Relaxed structures: Fm-3m Pt(111) on F-43m SiC(110)

10 cells of Pt(111) on 5 of SiC(110), with [21-3] along [1-11]; the film is strained by +4.6% and −4.6% in the plane and −0.1% along its normal. The learned potential PET-MAD placed the film on the substrate, for up to three pairs of terminations. DFT then relaxed up to 6 Å on each side of the interface, with the rest of the substrate held and the rest of the film rigid, and the same atoms of each slab alone.

The interface (C60Pt60Si60), relaxed in r2SCAN+rVV10:
180
Lattice="-6.1523 4.3503 0 -3.0762 -8.7007 0 0 0 44.8" pbc="T T F"
C -3.079 -7.572 7.203
C -6.155 -3.221 7.203
C -3.079 -3.221 7.203
C -6.155 1.129 7.203
C -3.079 1.129 7.203
Si -4.618 -6.748 7.44
Si -7.694 -2.398 7.44
Si -4.618 -2.398 7.44
Si -1.542 -2.398 7.44
Si -4.618 1.952 7.44
Si -3.077 -8.698 8.672
C -7.692 -5.41 8.709
C -4.616 -5.41 8.709
Si -6.153 -4.348 8.672
Si -3.077 -4.348 8.672
C -7.692 -1.059 8.709
C -4.616 -1.059 8.709
C -1.54 -1.059 8.709
Si -6.153 0.003 8.672
Si -3.077 0.003 8.672
C -3.078 -7.616 10.254
Si -4.616 -6.528 10.28
C -6.154 -3.266 10.254
C -3.078 -3.266 10.254
Si -7.692 -2.178 10.28
Si -4.616 -2.178 10.28
Si -1.539 -2.178 10.28
C -6.154 1.084 10.254
C -3.078 1.085 10.254
Si -4.616 2.173 10.28
Si -3.077 -8.698 11.794
C -7.692 -5.434 11.798
C -4.616 -5.434 11.798
Si -6.153 -4.348 11.794
Si -3.077 -4.348 11.794
C -7.692 -1.084 11.798
C -4.616 -1.084 11.798
C -1.54 -1.084 11.798
Si -6.153 0.002 11.794
Si -3.077 0.002 11.794
C -3.076 -7.613 13.333
Si -4.614 -6.526 13.333
C -6.152 -3.263 13.333
C -3.076 -3.263 13.333
Si -7.69 -2.175 13.333
Si -4.614 -2.175 13.333
Si -1.538 -2.175 13.333
C -6.152 1.088 13.333
C -3.076 1.088 13.333
Si -4.614 2.175 13.333
C -4.614 -5.438 14.871
Si -6.152 -4.35 14.871
Si -3.076 -4.35 14.871
C -7.69 -1.088 14.871
C -4.614 -1.088 14.871
C -1.538 -1.088 14.871
Si -6.152 0 14.871
Si -3.076 0 14.871
Si 0 0 14.871
C -4.614 3.263 14.871
C -3.076 -7.613 16.409
Si -4.614 -6.526 16.409
C -6.152 -3.263 16.409
C -3.076 -3.263 16.409
Si -7.69 -2.175 16.409
Si -4.614 -2.175 16.409
Si -1.538 -2.175 16.409
C -6.152 1.088 16.409
C -3.076 1.088 16.409
Si -4.614 2.175 16.409
C -4.614 -5.438 17.947
Si -6.152 -4.35 17.947
Si -3.076 -4.35 17.947
C -7.69 -1.088 17.947
C -4.614 -1.088 17.947
C -1.538 -1.088 17.947
Si -6.152 0 17.947
Si -3.076 0 17.947
Si 0 0 17.947
C -4.614 3.263 17.947
C -3.078 -7.614 19.488
Si -4.617 -6.527 19.485
C -6.155 -3.261 19.485
C -3.08 -3.26 19.485
Si -7.694 -2.174 19.488
Si -4.619 -2.173 19.491
Si -1.541 -2.174 19.486
C -6.156 1.089 19.484
C -3.079 1.088 19.486
Si -4.617 2.174 19.484
C -7.691 -5.437 21.02
C -4.619 -5.44 21.023
Si -6.155 -4.352 21.019
Si -3.085 -4.35 21.021
C -7.7 -1.085 21.024
C -4.624 -1.081 21.03
C -1.542 -1.083 21.021
Si -6.163 -0.001 21.021
Si -3.082 -0.006 21.024
Si -6.153 4.344 21.025
C -6.159 -3.238 22.547
C -3.096 -3.228 22.545
C -6.164 1.115 22.539
Si -4.619 2.152 22.549
C -3.076 -7.608 22.565
Si -4.617 -6.556 22.555
Si -7.699 -2.178 22.573
Si -4.631 -2.168 22.582
Si -1.55 -2.18 22.558
C -3.083 1.093 22.558
C -7.686 -5.416 24
C -4.62 -5.413 23.997
Si -6.156 -4.38 24.016
Si -3.095 -4.363 24.022
C -7.708 -1.006 23.996
C -4.647 -1.017 24.045
C -1.551 -1.044 24.021
Si -6.18 0.018 24.054
Si -3.093 -0.017 24.072
Si -6.15 4.31 24.061
Pt -4.544 -6.03 25.979
Pt -1.657 -1.545 26.023
Pt -7.781 -1.405 26.048
Pt -4.47 2.726 25.991
Pt -4.829 -1.415 26.104
Pt -6.2 -3.673 26.209
Pt -3.402 -3.598 26.194
Pt -6.254 0.828 26.249
Pt -9.005 -3.755 26.295
Pt -3.013 0.603 26.344
Pt -3.13 -1.038 28.502
Pt -6.473 2.498 28.488
Pt -4.636 -5.333 28.575
Pt -7.425 -4.465 28.569
Pt -2.379 -3.649 28.627
Pt -5.216 -2.76 28.568
Pt -8.096 -1.911 28.629
Pt -5.895 -0.208 28.636
Pt -1.111 0.751 28.593
Pt -3.83 1.656 28.605
Pt -5.847 -4.247 30.844
Pt -3.665 -2.52 30.838
Pt -1.539 -0.795 30.822
Pt -5.243 -6.855 30.857
Pt -3.078 -5.131 30.883
Pt -8.646 -3.403 30.858
Pt -6.458 -1.668 30.874
Pt -4.279 0.079 30.859
Pt -7.034 0.959 30.878
Pt -4.932 2.709 30.861
Pt -3.617 -6.648 33.092
Pt -6.386 -5.778 33.092
Pt -4.233 -4.038 33.092
Pt -7.001 -3.168 33.092
Pt -2.079 -2.298 33.092
Pt -4.848 -1.428 33.092
Pt -7.616 -0.558 33.092
Pt -2.694 0.312 33.092
Pt -5.463 1.182 33.092
Pt -6.078 3.792 33.092
Pt -4.768 -5.55 35.331
Pt -7.536 -4.68 35.331
Pt -2.615 -3.81 35.331
Pt -5.383 -2.94 35.331
Pt -8.152 -2.069 35.331
Pt -3.23 -1.199 35.331
Pt -5.998 -0.329 35.331
Pt -1.077 0.541 35.331
Pt -3.845 1.411 35.331
Pt -6.614 2.281 35.331
Pt -5.303 -7.069 37.604
Pt -3.15 -5.329 37.604
Pt -5.919 -4.459 37.604
Pt -8.687 -3.589 37.604
Pt -3.765 -2.719 37.604
Pt -6.534 -1.849 37.604
Pt -1.612 -0.979 37.604
Pt -4.38 -0.109 37.604
Pt -7.149 0.761 37.604
Pt -4.996 2.501 37.604

The strained slab of Fm-3m Pt(111) alone (Pt60), relaxed in r2SCAN+rVV10:
60
Lattice="-6.1523 4.3503 0 -3.0762 -8.7007 0 0 0 25.6" pbc="T T F"
Pt -3.541 -6.438 7.201
Pt -6.306 -5.568 7.199
Pt -4.151 -3.827 7.2
Pt -6.918 -2.957 7.202
Pt -1.996 -2.087 7.202
Pt -4.768 -1.217 7.202
Pt -7.54 -0.347 7.2
Pt -2.618 0.523 7.202
Pt -5.386 1.393 7.2
Pt -5.993 4.004 7.203
Pt -4.099 -7.967 9.464
Pt -4.714 -5.357 9.465
Pt -7.481 -4.486 9.466
Pt -2.561 -3.616 9.466
Pt -5.328 -2.746 9.466
Pt -8.098 -1.877 9.464
Pt -3.176 -1.006 9.466
Pt -5.946 -0.136 9.465
Pt -3.793 1.604 9.465
Pt -6.56 2.475 9.466
Pt -5.273 -6.877 11.693
Pt -3.12 -5.137 11.693
Pt -5.888 -4.267 11.694
Pt -8.657 -3.397 11.694
Pt -3.735 -2.527 11.694
Pt -6.504 -1.657 11.694
Pt -1.582 -0.786 11.694
Pt -4.351 0.083 11.694
Pt -7.119 0.954 11.694
Pt -4.966 2.694 11.694
Pt -3.666 -6.657 13.921
Pt -6.434 -5.787 13.921
Pt -4.281 -4.047 13.921
Pt -7.05 -3.177 13.921
Pt -2.128 -2.307 13.921
Pt -4.896 -1.437 13.921
Pt -7.665 -0.567 13.921
Pt -2.743 0.304 13.921
Pt -5.511 1.174 13.921
Pt -6.127 3.784 13.921
Pt -4.816 -5.558 16.16
Pt -7.585 -4.688 16.16
Pt -2.663 -3.818 16.16
Pt -5.431 -2.948 16.16
Pt -8.2 -2.078 16.16
Pt -3.278 -1.208 16.16
Pt -6.047 -0.338 16.16
Pt -1.125 0.532 16.16
Pt -3.893 1.402 16.16
Pt -6.662 2.272 16.16
Pt -5.352 -7.078 18.433
Pt -3.198 -5.338 18.433
Pt -5.967 -4.468 18.433
Pt -8.736 -3.598 18.433
Pt -3.814 -2.728 18.433
Pt -6.582 -1.858 18.433
Pt -1.66 -0.988 18.433
Pt -4.429 -0.118 18.433
Pt -7.197 0.752 18.433
Pt -5.044 2.493 18.433
